Relaxed structures: C2/m Ni3Sn4(001) on Pm-3m PrHg(100)

3 cells of Ni3Sn4(001) on 5 of PrHg(100), with [130] along [012]; the film is strained by −0.2% and −0.3% in the plane and +0.4% along its normal. The learned potential PET-MAD placed the film on the substrate, for up to three pairs of terminations. DFT then relaxed up to 6 Å on each side of the interface, with the rest of the substrate held and the rest of the film rigid, and the same atoms of each slab alone.

The interface (20 Hg, 27 Ni, 20 Pr and 36 Sn atoms), relaxed in r2SCAN+rVV10:
103
Lattice="3.8251 7.6502 0 -7.6502 3.8251 0 0 0 43.2" pbc="T T F"
Hg -1.905 1.903 7.008
Hg -5.73 5.728 7.008
Hg -1.905 5.728 7.008
Hg 1.92 5.728 7.008
Hg -1.905 9.554 7.008
Pr -3.819 3.817 8.821
Pr 0.006 3.817 8.821
Pr -3.819 7.643 8.821
Pr 0.006 7.642 8.821
Pr -3.819 11.468 8.821
Hg -1.903 1.915 10.797
Hg -5.729 5.74 10.797
Hg -1.903 5.74 10.797
Hg 1.922 5.74 10.797
Hg -1.903 9.566 10.797
Pr 0 0 12.803
Pr -3.825 3.825 12.803
Pr 0 3.825 12.803
Pr -3.825 7.65 12.803
Pr 0 7.65 12.803
Hg -1.913 1.913 14.716
Hg -5.738 5.738 14.716
Hg -1.913 5.738 14.716
Hg 1.913 5.738 14.716
Hg -1.913 9.563 14.716
Pr -3.781 3.839 16.573
Pr 0.049 3.835 16.585
Pr -3.826 7.597 16.628
Pr 3.797 7.641 16.581
Pr -0.053 7.701 16.661
Hg -1.829 1.924 18.43
Hg -1.781 5.619 18.507
Hg -5.809 5.662 18.47
Hg 1.929 5.768 18.479
Hg -1.975 9.71 18.457
Pr -3.831 3.822 20.297
Pr -0.023 7.634 20.355
Pr -3.678 7.719 20.393
Pr 0.234 3.787 20.51
Pr -0.096 0.107 20.607
Sn -2.046 1.911 22.583
Ni -5.618 7.018 22.738
Sn -4.758 9.438 22.739
Ni -4.322 3.192 22.839
Sn -3.319 5.683 22.794
Ni 0.818 7.107 22.841
Sn -1.423 8.472 23.207
Sn -6.402 4.659 23.368
Sn -0.098 4.741 23.448
Ni 2.795 7.75 24.243
Ni -2.329 3.874 24.299
Ni -3.584 7.732 24.326
Sn -4.544 3.135 25.345
Sn -5.808 6.991 25.303
Sn 0.567 7.047 25.348
Sn -1.267 2.121 25.827
Sn -3.831 9.801 25.832
Sn -2.538 5.95 25.855
Ni -6.688 4.58 26.01
Ni -0.299 4.574 26.027
Ni -1.604 8.398 25.97
Ni 0.713 2.792 27.659
Ni -0.562 6.617 27.659
Ni -1.837 10.442 27.659
Sn -4.67 5.25 27.767
Sn 1.706 5.25 27.767
Sn 0.431 9.075 27.767
Sn -0.115 0.397 28.405
Sn -1.39 4.222 28.405
Sn -2.665 8.047 28.405
Ni -3.601 3.5 29.35
Ni -4.876 7.325 29.35
Ni 1.5 7.325 29.35
Sn 0.566 2.779 30.297
Sn -0.709 6.604 30.297
Sn -1.984 10.429 30.297
Sn -2.525 1.754 30.929
Sn -3.8 5.579 30.929
Sn 2.575 5.579 30.929
Ni -0.262 0.385 31.043
Ni -1.537 4.21 31.043
Ni -2.812 8.036 31.043
Ni -0.53 2.418 32.684
Ni -1.805 6.243 32.684
Ni -3.08 10.068 32.684
Sn -5.951 4.861 32.846
Sn 0.425 4.861 32.846
Sn -0.85 8.686 32.846
Sn -2.643 3.837 33.375
Sn -3.918 7.663 33.375
Sn 2.457 7.663 33.375
Ni -4.891 3.089 34.396
Ni 1.485 3.089 34.396
Ni 0.21 6.914 34.396
Sn -0.695 2.361 35.452
Sn -1.97 6.186 35.452
Sn -3.245 10.011 35.452
Ni -2.843 3.77 35.823
Ni -4.118 7.595 35.823
Ni 2.258 7.595 35.823
Sn -4.986 5.183 35.918
Sn 1.389 5.183 35.918
Sn 0.114 9.008 35.918

The strained slab of C2/m Ni3Sn4(001) alone (27 Ni and 36 Sn atoms), relaxed in r2SCAN+rVV10:
63
Lattice="3.8251 7.6502 0 -7.6502 3.8251 0 0 0 26.88" pbc="T T F"
Sn -2.161 1.845 6.87
Sn -3.436 5.669 6.87
Sn -4.711 9.495 6.87
Ni -4.309 3.253 6.972
Ni -5.584 7.078 6.972
Ni 0.791 7.078 6.972
Sn -6.447 4.665 7.362
Sn -0.071 4.666 7.362
Sn -1.346 8.491 7.362
Ni -2.272 3.933 8.401
Ni -3.547 7.758 8.401
Ni 2.828 7.758 8.401
Sn -4.519 3.183 9.415
Sn -5.794 7.008 9.415
Sn 0.581 7.008 9.415
Sn -1.235 2.154 9.938
Sn -2.51 5.979 9.938
Sn -3.785 9.804 9.938
Ni -6.654 4.597 10.097
Ni -0.278 4.597 10.097
Ni -1.553 8.422 10.097
Ni 0.739 2.807 11.75
Ni -0.536 6.632 11.75
Ni -1.811 10.457 11.75
Sn -4.644 5.265 11.858
Sn 1.731 5.265 11.858
Sn 0.456 9.09 11.858
Sn -0.089 0.411 12.496
Sn -1.364 4.237 12.496
Sn -2.639 8.062 12.496
Ni -3.575 3.514 13.441
Ni -4.85 7.34 13.441
Ni 1.525 7.34 13.441
Sn 0.592 2.793 14.388
Sn -0.683 6.619 14.388
Sn -1.958 10.444 14.388
Sn -2.499 1.768 15.02
Sn -3.775 5.593 15.02
Sn 2.601 5.593 15.02
Ni -0.236 0.4 15.134
Ni -1.511 4.225 15.134
Ni -2.786 8.05 15.134
Ni -0.504 2.433 16.775
Ni -1.779 6.258 16.775
Ni -3.054 10.083 16.775
Sn -5.925 4.876 16.937
Sn 0.45 4.876 16.937
Sn -0.825 8.701 16.937
Sn -2.618 3.852 17.466
Sn -3.893 7.678 17.466
Sn 2.483 7.677 17.466
Ni -4.865 3.104 18.487
Ni 1.51 3.104 18.487
Ni 0.235 6.929 18.487
Sn -0.669 2.376 19.543
Sn -1.945 6.201 19.543
Sn -3.22 10.026 19.543
Ni -2.817 3.785 19.914
Ni -4.092 7.61 19.914
Ni 2.283 7.61 19.914
Sn -4.96 5.198 20.009
Sn 1.415 5.198 20.009
Sn 0.14 9.023 20.009

The interface (20 Hg, 27 Ni, 20 Pr and 36 Sn atoms), relaxed in r2SCAN+rVV10:
103
Lattice="3.8251 7.6502 0 -7.6502 3.8251 0 0 0 43.2" pbc="T T F"
Pr -3.818 3.817 7.302
Pr 0.007 3.817 7.302
Pr -3.818 7.643 7.302
Pr 0.007 7.643 7.302
Pr -3.818 11.468 7.302
Hg -1.906 1.908 9.077
Hg -5.731 5.733 9.077
Hg -1.906 5.733 9.077
Hg 1.92 5.733 9.077
Hg -1.906 9.559 9.077
Pr -3.825 3.823 11.196
Pr 0.001 3.823 11.196
Pr -3.825 7.648 11.196
Pr 0.001 7.648 11.196
Pr -3.825 11.473 11.196
Hg -1.913 1.913 13.134
Hg -5.738 5.738 13.134
Hg -1.913 5.738 13.134
Hg 1.913 5.738 13.134
Hg -1.913 9.563 13.134
Pr 0 0 15.046
Pr -3.825 3.825 15.046
Pr 0 3.825 15.046
Pr -3.825 7.65 15.046
Pr 0 7.65 15.046
Hg -2.049 5.77 16.847
Hg -2.041 1.839 16.964
Hg -5.568 5.638 16.98
Hg 2.05 5.877 16.968
Hg -1.785 9.584 17.032
Pr -0.036 3.942 18.373
Pr 0.025 0.077 18.86
Pr -3.643 7.523 18.941
Pr 0.168 7.992 19.386
Pr -3.916 3.922 19.491
Hg 1.894 5.58 20.292
Hg -6.049 6.085 20.534
Hg -1.456 2.385 20.682
Hg -1.315 5.584 20.703
Hg -2.13 9.431 20.882
Ni -3.832 1.939 22.551
Sn 2.107 8.023 22.596
Sn -4.209 8.174 22.587
Sn -2.976 4.359 22.724
Ni 1.082 5.69 22.708
Ni -5.065 5.776 22.826
Sn 0.355 3.294 23.24
Sn -6.064 3.465 23.213
Sn -0.952 7.224 23.16
Ni -1.859 2.549 24.2
Ni -4.412 10.226 24.208
Ni -3.094 6.453 24.282
Sn -0.284 9.519 25.147
Sn 0.991 5.676 25.205
Sn -5.333 5.709 25.282
Sn -0.812 0.807 25.761
Sn -2.072 4.626 25.762
Sn -3.363 8.492 25.779
Ni -6.216 3.266 25.914
Ni 0.143 3.254 25.935
Ni -1.125 7.104 25.905
Ni -6.491 5.292 27.561
Ni -0.116 5.292 27.561
Ni -1.391 9.117 27.561
Sn -4.224 3.926 27.67
Sn -5.499 7.751 27.67
Sn 0.876 7.751 27.67
Sn -0.944 2.897 28.308
Sn -2.22 6.723 28.308
Sn -3.494 10.548 28.308
Ni -3.155 2.175 29.252
Ni -4.43 6 29.252
Ni 1.945 6 29.252
Sn -6.638 5.279 30.2
Sn -0.263 5.279 30.2
Sn -1.538 9.105 30.2
Sn -3.354 4.254 30.831
Sn -4.63 8.079 30.831
Sn 1.746 8.079 30.831
Ni -1.091 2.886 30.945
Ni -2.366 6.711 30.945
Ni -3.641 10.536 30.945
Ni -0.084 1.093 32.586
Ni -1.359 4.918 32.586
Ni -2.634 8.744 32.586
Sn -5.505 3.537 32.748
Sn 0.871 3.537 32.748
Sn -0.405 7.362 32.748
Sn -2.197 2.513 33.277
Sn -3.473 6.338 33.277
Sn 2.903 6.338 33.277
Ni -5.72 5.59 34.298
Ni 0.655 5.59 34.298
Ni -0.62 9.415 34.298
Sn -0.249 1.036 35.354
Sn -1.524 4.861 35.354
Sn -2.799 8.687 35.354
Ni -2.397 2.446 35.725
Ni -3.672 6.271 35.725
Ni 2.703 6.271 35.725
Sn -4.54 3.859 35.821
Sn 1.835 3.859 35.821
Sn 0.56 7.684 35.821
